Relaxed point defects in LiNb3O8 (P21/c)

Each is one defect in a periodic cell, named by the atoms that it adds and removes. Nearby atoms may have rearranged, and its site needn't be the most stable one. Unless it was free, the lattice is the bulk crystal's, which may come from another functional.

One interstitial Ta atom (Li8Nb24O64Ta, charge +3), loosely relaxed in r2SCAN:
97
Lattice="7.4916 -5.0249 0.0025 7.4916 5.0249 0.0025 2.9267 0 14.6363" pbc="T T T"
O 9.965 -0.555 0.614
O 2.358 -0.371 0.601
O 6.202 -2.098 0.748
O 6.228 3.026 0.706
Nb 5.386 1.329 1.026
Li 8.954 1.285 1.245
Nb 12.699 1.353 1.187
Ta 9.127 -3.618 1.28
O 10.999 2.225 1.386
O 7.29 -4.567 1.48
O 7.118 0.411 1.456
O 3.553 1.978 1.453
O 4.753 -0.332 2.264
O 12.311 -0.311 2.301
O 8.462 -2.113 2.374
O 8.587 3.066 2.355
Nb 6.787 -1.161 2.486
Nb 10.532 -1.21 2.502
Nb 3.079 -1.286 2.567
Nb 6.876 3.747 2.572
O 2.088 0.458 3.1
O 5.794 -2.863 3.182
O 9.646 0.454 3.194
O 5.866 2.155 3.168
O 10.602 -2.157 4.126
O 6.855 -0.335 4.233
O 14.383 -0.298 4.221
O 10.654 2.912 4.199
Nb 9.627 1.207 4.932
Nb 9.643 -3.739 4.955
O 4.127 0.491 5.035
Nb 5.789 1.28 4.984
Nb 13.271 1.285 4.98
O 7.976 -2.834 5.097
O 11.621 0.491 5.094
O 7.98 2.198 5.066
O 5.611 -2.102 5.937
O 9.125 -0.373 5.911
O 5.627 2.932 5.907
O 9.155 4.671 5.86
Li 3.75 -1.249 6.164
Li 11.3 -1.224 6.2
Nb 7.397 -1.214 6.31
Nb 7.436 3.808 6.293
O 10.277 -2.966 6.736
O 6.52 0.437 6.683
O 14.034 0.417 6.677
O 10.267 2.049 6.766
O 7.703 3.027 7.95
O 7.691 -2.008 7.961
O 3.953 -0.366 8.035
O 11.438 -0.369 8.05
Nb 10.559 -3.76 8.409
Nb 10.537 1.275 8.42
Li 14.188 1.285 8.534
Li 6.697 1.312 8.563
O 8.837 -4.629 8.783
O 12.337 -2.864 8.81
O 8.824 0.399 8.791
O 12.358 2.154 8.793
O 9.996 -2.142 9.632
O 13.83 -0.45 9.642
O 9.997 2.895 9.627
Nb 4.685 -1.255 9.743
Nb 12.164 -1.208 9.75
O 6.338 -0.454 9.658
Nb 8.34 -1.197 9.772
Nb 8.326 3.837 9.777
O 7.371 -2.849 10.537
O 3.58 0.391 10.468
O 11.115 0.402 10.508
O 7.337 2.165 10.495
O 8.39 -0.374 11.499
O 15.847 -0.353 11.495
O 12.133 -2.11 11.578
O 12.125 2.922 11.557
Nb 7.395 1.225 12.112
Nb 11.111 -3.763 12.162
Nb 11.026 1.294 12.245
Nb 15.021 1.359 12.202
O 9.356 2.06 12.338
O 9.449 -2.964 12.402
O 5.694 0.372 12.365
O 13.289 0.431 12.444
Li 8.583 3.641 13.085
O 14.352 -2.176 13.209
O 6.938 -2.108 13.244
O 10.893 -0.356 13.211
O 3.409 -0.345 13.178
Nb 5.215 -1.324 13.541
Li 9.069 -1.215 13.526
Nb 12.748 -1.137 13.486
O 8.025 0.526 14.031
O 11.755 2.141 13.993
O 11.802 -2.93 14.128
O 15.621 0.494 14.142
Li 9.829 4.596 14.58

One interstitial Ta atom (Li8Nb24O64Ta, charge +1), loosely relaxed in r2SCAN:
97
Lattice="7.4916 -5.0249 0.0025 7.4916 5.0249 0.0025 2.9267 0 14.6363" pbc="T T T"
O 9.923 -0.468 0.503
O 6.188 -2.115 0.606
O 2.485 -0.512 0.566
O 6.218 2.858 0.598
Nb 5.317 1.204 1.007
Nb 12.785 1.273 0.994
Li 8.989 -3.839 1.073
Li 8.997 1.221 1.097
O 14.651 0.373 1.298
O 7.111 0.375 1.429
O 11.084 2.11 1.393
O 3.618 2.083 1.458
O 4.77 -0.385 2.238
O 12.291 -0.348 2.241
O 8.673 2.872 2.217
Nb 7.055 3.745 2.169
O 8.519 -2.15 2.256
Nb 10.399 -1.356 2.279
Nb 6.879 -1.306 2.333
Nb 3.098 -1.349 2.465
O 5.851 -2.913 3.082
O 2.095 0.303 3.119
O 9.585 0.313 3.161
O 5.825 2.222 3.157
O 14.431 -0.434 4.021
Ta 12.397 -1.067 4.123
O 6.863 -0.406 4.129
O 10.638 2.829 4.136
O 10.662 -2.128 4.288
Nb 9.679 -3.784 4.768
Nb 9.627 1.163 4.841
Nb 5.878 1.099 4.903
Nb 13.514 1.292 4.883
O 7.976 -2.824 5.046
O 4.143 0.495 4.983
O 7.962 2.132 5.014
O 11.589 0.454 5.099
O 5.634 2.95 5.725
O 9.206 4.64 5.84
O 5.563 -2.064 5.911
O 9.075 -0.369 5.886
Li 3.731 -1.309 6.111
Nb 7.57 3.752 6.24
Nb 7.333 -1.303 6.293
Li 10.717 -1.252 6.465
O 14.081 0.336 6.576
O 6.518 0.433 6.64
O 10.191 -3.061 6.726
O 10.21 2.028 6.712
O 7.664 -2.049 7.937
O 7.701 2.974 7.893
O 3.905 -0.406 7.986
O 11.371 -0.372 8.006
Nb 10.508 -3.807 8.389
Nb 10.49 1.284 8.385
Li 6.686 1.293 8.536
Li 14.171 1.258 8.521
O 8.771 -4.665 8.745
O 12.295 -2.863 8.71
O 8.784 0.369 8.748
O 12.302 2.146 8.737
O 9.946 -2.155 9.58
O 6.315 -0.462 9.592
O 13.8 -0.476 9.573
O 9.943 2.879 9.597
Nb 4.651 -1.247 9.715
Nb 12.121 -1.239 9.7
Nb 8.299 -1.199 9.791
Nb 8.28 3.829 9.79
O 7.292 -2.871 10.449
O 3.577 0.376 10.437
O 11.059 0.383 10.444
O 7.272 2.151 10.429
O 12.064 -2.132 11.461
O 8.35 -0.358 11.474
O 15.838 -0.365 11.472
O 12.074 2.894 11.468
Nb 7.343 1.316 12.112
Nb 14.84 1.315 12.131
Nb 11.003 -3.773 12.205
Nb 10.993 1.281 12.189
O 9.335 -2.991 12.319
O 5.694 0.358 12.327
O 13.18 0.367 12.293
O 9.317 2.051 12.311
O 6.871 -2.143 13.171
O 14.347 -2.15 13.168
O 3.34 -0.374 13.174
O 10.815 -0.355 13.157
Li 8.959 -1.235 13.346
Li 8.939 3.792 13.352
Nb 5.15 -1.271 13.536
Nb 12.612 -1.264 13.471
O 11.746 -2.906 13.911
O 11.742 2.121 13.914
O 7.963 0.466 13.999
O 15.445 0.458 14

One interstitial Ta atom (Li8Nb24O64Ta, charge -1), loosely relaxed in r2SCAN:
97
Lattice="7.4916 -5.0249 0.0025 7.4916 5.0249 0.0025 2.9267 0 14.6363" pbc="T T T"
O 9.935 -0.47 0.51
O 6.198 2.835 0.545
O 6.191 -2.094 0.633
O 2.457 -0.48 0.562
Nb 5.271 1.197 1.031
Nb 12.776 1.312 1.025
Li 8.929 1.222 1.145
Li 9.008 -3.792 1.152
O 7.165 -4.609 1.3
O 7.074 0.366 1.441
O 11.068 2.134 1.401
O 3.593 2.093 1.45
Nb 6.968 3.763 2.123
O 4.723 -0.389 2.248
O 12.307 -0.326 2.218
O 8.633 2.922 2.216
O 8.52 -2.101 2.307
Nb 10.43 -1.307 2.341
Nb 6.865 -1.284 2.418
Nb 3.034 -1.353 2.503
O 5.848 -2.928 3.094
O 2.088 0.337 3.142
O 9.526 0.362 3.138
O 5.817 2.171 3.088
Ta 12.451 -1.161 4.114
O 14.449 -0.479 4.053
O 6.838 -0.394 4.18
O 10.596 2.852 4.167
O 10.676 -2.164 4.296
Nb 9.652 -3.784 4.806
Nb 9.628 1.11 4.86
Nb 5.82 1.219 4.919
Nb 13.5 1.221 4.897
O 7.959 -2.828 5.044
O 11.57 0.495 5.032
O 4.132 0.484 5.052
O 7.95 2.132 5.071
O 5.555 -2.107 5.922
O 13.099 -2 5.903
O 9.083 -0.422 5.897
O 9.189 4.654 5.879
Li 3.735 -1.303 6.076
Nb 7.266 -1.263 6.29
Nb 7.549 3.733 6.274
Li 10.785 -1.26 6.432
O 14.096 0.362 6.62
O 6.516 0.432 6.693
O 10.207 2.023 6.742
O 10.18 -3.041 6.768
O 7.635 -2.029 7.952
O 3.893 -0.414 8.005
O 11.368 -0.374 8.019
O 7.709 2.966 7.951
Nb 10.496 -3.814 8.409
Nb 10.486 1.28 8.402
Li 6.671 1.287 8.536
Li 14.169 1.255 8.502
O 12.29 -2.874 8.741
O 8.766 -4.663 8.782
O 8.783 0.378 8.775
O 12.302 2.145 8.766
O 9.941 -2.151 9.591
O 6.292 -0.45 9.618
O 13.784 -0.473 9.594
O 9.951 2.881 9.626
Nb 4.634 -1.245 9.738
Nb 12.11 -1.244 9.717
Nb 8.276 -1.221 9.773
Nb 8.267 3.801 9.8
O 7.297 -2.87 10.479
O 3.565 0.378 10.459
O 11.053 0.38 10.466
O 7.276 2.147 10.471
O 12.051 -2.131 11.472
O 8.326 -0.367 11.467
O 15.807 -0.371 11.489
O 12.061 2.89 11.487
Nb 7.34 1.276 12.15
Nb 10.995 -3.769 12.239
Nb 10.986 1.271 12.219
Nb 14.838 1.298 12.165
O 9.331 -2.977 12.33
O 5.661 0.359 12.337
O 13.159 0.371 12.317
O 9.313 2.044 12.328
O 14.333 -2.155 13.174
O 6.849 -2.134 13.181
O 3.311 -0.383 13.18
O 10.799 -0.362 13.177
Li 8.947 -1.241 13.406
Li 8.91 3.787 13.37
Nb 12.619 -1.262 13.498
Nb 5.135 -1.27 13.56
O 11.728 -2.906 13.929
O 11.727 2.116 13.942
O 7.928 0.442 13.996
O 15.443 0.487 14.003

One interstitial Ta atom (Li8Nb24O64Ta, charge +5), loosely relaxed in r2SCAN:
97
Lattice="7.4916 -5.0249 0.0025 7.4916 5.0249 0.0025 2.9267 0 14.6363" pbc="T T T"
Li 7.772 3.588 0.176
O 10.006 -0.513 0.643
O 2.4 -0.377 0.551
O 6.229 -2.126 0.705
O 6.128 2.939 0.761
Nb 5.248 1.264 1.078
Nb 12.774 1.319 1.089
Ta 8.996 -3.755 1.206
Li 8.99 1.204 1.168
O 7.272 -4.656 1.417
O 7.051 0.385 1.446
O 3.417 2.083 1.447
O 11.047 2.158 1.404
O 8.531 3.053 2.221
O 8.556 -2.116 2.269
O 4.727 -0.398 2.274
O 12.341 -0.354 2.33
Nb 3.055 -1.361 2.516
Nb 6.839 -1.191 2.469
Nb 10.593 -1.131 2.557
Nb 6.803 3.641 2.644
O 5.857 -2.883 3.147
O 2.077 0.429 3.057
O 9.562 0.369 3.178
O 5.817 2.088 3.202
O 10.618 -2.159 4.107
O 6.847 -0.362 4.198
O 14.369 -0.319 4.204
O 10.61 2.871 4.163
Nb 9.642 -3.793 4.922
Nb 13.257 1.292 4.948
O 4.101 0.451 5.045
O 11.609 0.474 5.027
Nb 9.606 1.207 4.977
O 7.965 2.183 5.041
O 7.983 -2.855 5.069
Nb 5.778 1.206 5.051
O 9.122 4.652 5.82
O 5.604 -2.115 5.916
O 9.123 -0.386 5.889
O 5.617 2.896 5.905
Li 3.73 -1.256 6.187
Li 11.293 -1.236 6.206
Nb 7.413 -1.284 6.311
Nb 7.394 3.806 6.299
O 10.261 -2.976 6.703
O 6.533 0.388 6.691
O 14.011 0.417 6.651
O 10.261 2.021 6.735
O 7.701 3.039 7.948
O 7.707 -2.019 7.96
O 3.938 -0.32 8.024
O 11.444 -0.361 8.076
Nb 10.553 -3.692 8.408
Nb 10.558 1.266 8.431
Li 6.701 1.316 8.565
Li 14.18 1.301 8.554
O 8.832 -4.603 8.776
O 12.328 -2.835 8.821
O 8.83 0.414 8.787
O 12.352 2.184 8.778
O 9.979 -2.111 9.636
O 6.345 -0.432 9.623
O 9.998 2.909 9.622
Nb 4.676 -1.198 9.688
O 13.836 -0.44 9.679
Nb 8.351 3.869 9.748
Nb 12.17 -1.202 9.815
Nb 8.333 -1.148 9.801
O 7.346 -2.833 10.509
O 3.573 0.402 10.485
O 11.118 0.444 10.524
O 7.345 2.195 10.483
O 15.888 -0.355 11.516
O 8.376 -0.321 11.515
O 12.107 -2.082 11.617
O 12.173 2.986 11.553
Nb 7.457 1.347 12.117
Nb 15.034 1.302 12.118
Nb 11.074 -3.79 12.202
Nb 11.06 1.324 12.269
O 9.417 -2.953 12.391
O 5.717 0.445 12.351
O 13.261 0.466 12.446
O 9.373 2.087 12.402
O 7.037 -2.103 13.243
O 14.382 -2.108 13.23
O 3.4 -0.305 13.274
O 10.906 -0.288 13.262
Li 8.702 3.824 13.333
Nb 5.387 -1.272 13.354
Li 9.056 -1.214 13.471
Nb 12.761 -1.116 13.52
O 11.796 2.269 13.981
O 11.792 -2.888 14.135
O 7.939 0.509 14.077
O 15.51 0.499 14.099

One interstitial Ta atom (Li8Nb24O64Ta, atomic moments summing to 0.9 μB), loosely relaxed in r2SCAN:
97
Lattice="7.4916 -5.0249 0.0025 7.4916 5.0249 0.0025 2.9267 0 14.6363" pbc="T T T"
O 9.948 -0.462 0.489
O 6.197 -2.112 0.605
O 2.48 -0.507 0.559
O 6.226 2.858 0.582
Nb 5.302 1.216 1.013
Nb 12.79 1.278 1
Li 9.004 -3.821 1.086
Li 8.999 1.223 1.106
O 7.176 -4.638 1.291
O 7.112 0.377 1.433
O 3.619 2.079 1.44
O 11.088 2.112 1.387
O 4.765 -0.387 2.23
O 12.314 -0.336 2.228
O 8.672 2.885 2.211
Nb 7.046 3.754 2.156
O 8.53 -2.135 2.263
Nb 6.884 -1.297 2.339
Nb 10.418 -1.329 2.299
Nb 3.093 -1.351 2.472
O 5.853 -2.912 3.08
O 2.101 0.308 3.121
O 5.822 2.222 3.142
O 9.585 0.331 3.166
O 14.434 -0.439 4.024
Ta 12.4 -1.084 4.116
O 6.855 -0.396 4.136
O 10.626 2.846 4.146
O 10.668 -2.14 4.288
Nb 9.68 -3.782 4.77
Nb 5.872 1.122 4.912
Nb 9.626 1.161 4.851
Nb 13.51 1.28 4.884
O 7.973 -2.819 5.036
O 4.144 0.491 4.999
O 7.945 2.144 5.023
O 11.578 0.467 5.066
O 5.623 2.971 5.76
O 9.2 4.645 5.85
O 5.547 -2.068 5.907
O 9.063 -0.384 5.886
Li 3.725 -1.307 6.104
Nb 7.565 3.748 6.24
Nb 7.317 -1.307 6.282
Li 10.717 -1.248 6.448
O 14.078 0.345 6.584
O 6.516 0.429 6.649
O 10.189 -3.055 6.737
O 10.212 2.028 6.725
O 7.654 -2.05 7.939
O 7.701 2.972 7.906
O 3.905 -0.413 7.985
O 11.372 -0.378 8.001
Nb 10.503 -3.815 8.389
Nb 10.492 1.279 8.39
Li 6.691 1.288 8.537
Li 14.177 1.252 8.521
O 12.298 -2.873 8.713
O 12.31 2.139 8.744
O 8.773 -4.669 8.753
O 8.788 0.367 8.753
O 9.95 -2.159 9.575
O 6.311 -0.462 9.593
O 13.794 -0.478 9.576
O 9.954 2.879 9.598
Nb 4.648 -1.25 9.713
Nb 12.118 -1.247 9.695
Nb 8.293 -1.215 9.777
Nb 8.273 3.807 9.786
O 3.578 0.373 10.437
O 11.06 0.378 10.445
O 7.289 2.138 10.437
O 7.302 -2.88 10.452
O 12.062 -2.136 11.454
O 8.339 -0.373 11.465
O 15.829 -0.37 11.467
O 12.075 2.891 11.466
Nb 7.352 1.295 12.131
Nb 14.845 1.304 12.14
Nb 11.006 -3.773 12.206
Nb 10.999 1.276 12.194
O 9.339 -2.987 12.314
O 5.683 0.356 12.32
O 13.175 0.368 12.292
O 9.325 2.049 12.309
O 6.868 -2.142 13.164
O 14.344 -2.147 13.151
O 3.334 -0.379 13.168
O 10.812 -0.36 13.156
Li 8.953 -1.234 13.353
Li 8.933 3.789 13.351
Nb 5.15 -1.267 13.535
Nb 12.619 -1.265 13.474
O 11.746 -2.908 13.909
O 11.746 2.119 13.914
O 7.948 0.463 13.987
O 15.453 0.464 13.99

One interstitial Ta atom (Li8Nb24O64Ta, charge +2, atomic moments summing to 0.9 μB), loosely relaxed in r2SCAN:
97
Lattice="7.4916 -5.0249 0.0025 7.4916 5.0249 0.0025 2.9267 0 14.6363" pbc="T T T"
O 9.924 -0.458 0.487
O 6.164 -2.12 0.612
O 2.487 -0.521 0.575
O 6.219 2.879 0.624
Li 8.994 -3.832 1.042
Nb 5.311 1.219 1.005
Nb 12.769 1.258 1.003
Li 8.993 1.235 1.067
O 7.178 -4.634 1.305
O 7.107 0.389 1.44
O 11.07 2.101 1.406
O 3.601 2.065 1.459
O 8.498 -2.148 2.231
Nb 10.364 -1.36 2.241
O 4.769 -0.377 2.24
O 12.287 -0.373 2.232
O 8.664 2.866 2.219
Nb 7.07 3.772 2.161
Nb 6.862 -1.3 2.311
Nb 3.1 -1.331 2.431
O 5.844 -2.914 3.098
O 2.06 0.275 3.136
O 9.627 0.289 3.199
O 5.798 2.23 3.183
O 14.31 -0.456 4.035
Ta 12.321 -1.133 4.101
O 6.877 -0.413 4.135
O 10.648 2.831 4.132
O 10.642 -2.181 4.259
Nb 9.665 -3.835 4.8
Nb 9.636 1.243 4.825
Nb 5.87 1.062 4.909
Nb 13.499 1.402 4.928
O 11.653 0.429 5.049
O 4.131 0.454 4.979
O 7.938 2.115 5.007
O 7.975 -2.84 5.054
O 5.571 2.919 5.734
O 9.152 4.608 5.837
O 5.606 -2.036 5.924
O 9.145 -0.362 5.898
Li 3.731 -1.301 6.152
Nb 7.493 3.747 6.243
Nb 7.455 -1.245 6.306
Li 10.754 -1.287 6.509
O 14.051 0.349 6.574
O 6.535 0.434 6.647
O 10.191 -3.086 6.722
O 10.249 2.003 6.682
O 7.701 -2.046 7.924
O 7.684 2.973 7.884
O 3.909 -0.404 7.99
O 11.388 -0.366 8.012
Nb 10.51 -3.81 8.404
Nb 10.498 1.282 8.388
Li 14.179 1.27 8.539
Li 6.679 1.295 8.558
O 8.772 -4.666 8.745
O 12.296 -2.858 8.707
O 8.79 0.369 8.737
O 12.307 2.15 8.734
O 9.954 -2.153 9.584
O 6.33 -0.465 9.59
O 13.808 -0.473 9.575
O 9.943 2.875 9.587
Nb 4.664 -1.245 9.715
Nb 12.131 -1.238 9.704
Nb 8.313 -1.189 9.806
Nb 8.283 3.833 9.791
O 7.297 -2.862 10.442
O 3.585 0.376 10.435
O 11.057 0.388 10.436
O 7.27 2.151 10.424
O 12.07 -2.129 11.463
O 15.846 -0.363 11.473
O 8.365 -0.35 11.484
O 12.079 2.9 11.468
Nb 7.345 1.326 12.107
Nb 14.845 1.32 12.121
Nb 11.003 -3.772 12.204
Nb 10.99 1.284 12.181
O 9.335 -2.99 12.316
O 5.701 0.358 12.325
O 13.185 0.371 12.28
O 9.316 2.057 12.311
O 6.873 -2.144 13.172
O 14.356 -2.145 13.172
O 3.346 -0.37 13.179
O 10.818 -0.347 13.154
Li 8.964 -1.234 13.343
Li 8.943 3.798 13.34
Nb 12.615 -1.261 13.447
Nb 5.155 -1.271 13.522
O 11.748 -2.899 13.903
O 11.743 2.128 13.905
O 7.964 0.472 14.009
O 15.447 0.461 14.007

One interstitial Ta atom (Li8Nb24O64Ta, charge +4, atomic moments summing to 0.9 μB), loosely relaxed in r2SCAN:
97
Lattice="7.4916 -5.0249 0.0025 7.4916 5.0249 0.0025 2.9267 0 14.6363" pbc="T T T"
Li 7.78 3.597 0.178
O 2.404 -0.373 0.543
O 9.999 -0.511 0.64
O 6.24 -2.132 0.7
O 6.137 2.937 0.755
Nb 5.249 1.258 1.078
Nb 12.77 1.324 1.085
Ta 9.004 -3.757 1.215
Li 8.988 1.211 1.167
O 7.278 -4.657 1.421
O 7.056 0.386 1.442
O 3.424 2.083 1.449
O 11.057 2.15 1.406
O 8.525 3.054 2.216
O 8.549 -2.114 2.271
O 4.733 -0.401 2.263
O 12.348 -0.356 2.323
Nb 3.037 -1.352 2.521
Nb 6.833 -1.188 2.469
Nb 10.589 -1.12 2.54
Nb 6.792 3.643 2.636
O 5.855 -2.884 3.149
O 2.087 0.442 3.055
O 9.548 0.375 3.18
O 5.816 2.085 3.205
O 10.609 -2.159 4.091
O 6.844 -0.361 4.202
O 14.369 -0.32 4.206
O 10.594 2.878 4.172
Nb 9.649 -3.772 4.925
Nb 13.261 1.293 4.948
O 11.608 0.477 5.021
Nb 9.607 1.21 4.971
O 7.96 2.176 5.046
O 7.971 -2.849 5.071
O 4.099 0.45 5.055
Nb 5.773 1.213 5.051
O 9.116 4.653 5.835
O 5.597 -2.112 5.917
O 9.121 -0.383 5.889
O 5.612 2.898 5.906
Li 3.721 -1.254 6.19
Li 11.29 -1.234 6.202
Nb 7.408 -1.281 6.307
Nb 7.407 3.814 6.289
O 10.257 -2.969 6.722
O 6.532 0.39 6.693
O 14.004 0.419 6.653
O 10.261 2.018 6.74
O 7.712 3.04 7.945
O 7.71 -2.018 7.957
O 3.94 -0.324 8.026
O 11.446 -0.363 8.076
Nb 10.552 -3.696 8.414
Nb 10.554 1.263 8.436
Li 6.708 1.322 8.568
Li 14.186 1.299 8.554
O 8.836 -4.601 8.785
O 12.336 -2.835 8.826
O 8.832 0.413 8.787
O 12.357 2.183 8.776
O 9.985 -2.111 9.64
O 6.347 -0.429 9.623
O 10.005 2.907 9.625
Nb 4.68 -1.202 9.691
O 13.836 -0.437 9.675
Nb 8.347 3.858 9.744
Nb 8.331 -1.157 9.805
Nb 12.171 -1.204 9.815
O 7.342 -2.835 10.508
O 3.579 0.401 10.486
O 11.121 0.447 10.52
O 7.344 2.195 10.486
O 15.892 -0.359 11.51
O 8.388 -0.324 11.509
O 12.172 2.985 11.55
O 12.102 -2.079 11.618
Nb 7.456 1.34 12.124
Nb 15.026 1.291 12.12
Nb 11.074 -3.796 12.209
O 5.713 0.443 12.349
Nb 11.054 1.326 12.274
O 9.423 -2.957 12.389
O 13.261 0.462 12.434
O 9.376 2.097 12.408
O 7.052 -2.101 13.249
O 14.374 -2.116 13.233
O 3.396 -0.311 13.276
O 10.894 -0.286 13.256
Li 8.707 3.814 13.328
Nb 5.4 -1.28 13.355
Li 9.059 -1.217 13.466
Nb 12.755 -1.123 13.516
O 11.796 2.261 13.982
O 11.784 -2.884 14.143
O 7.944 0.502 14.071
O 15.51 0.49 14.095
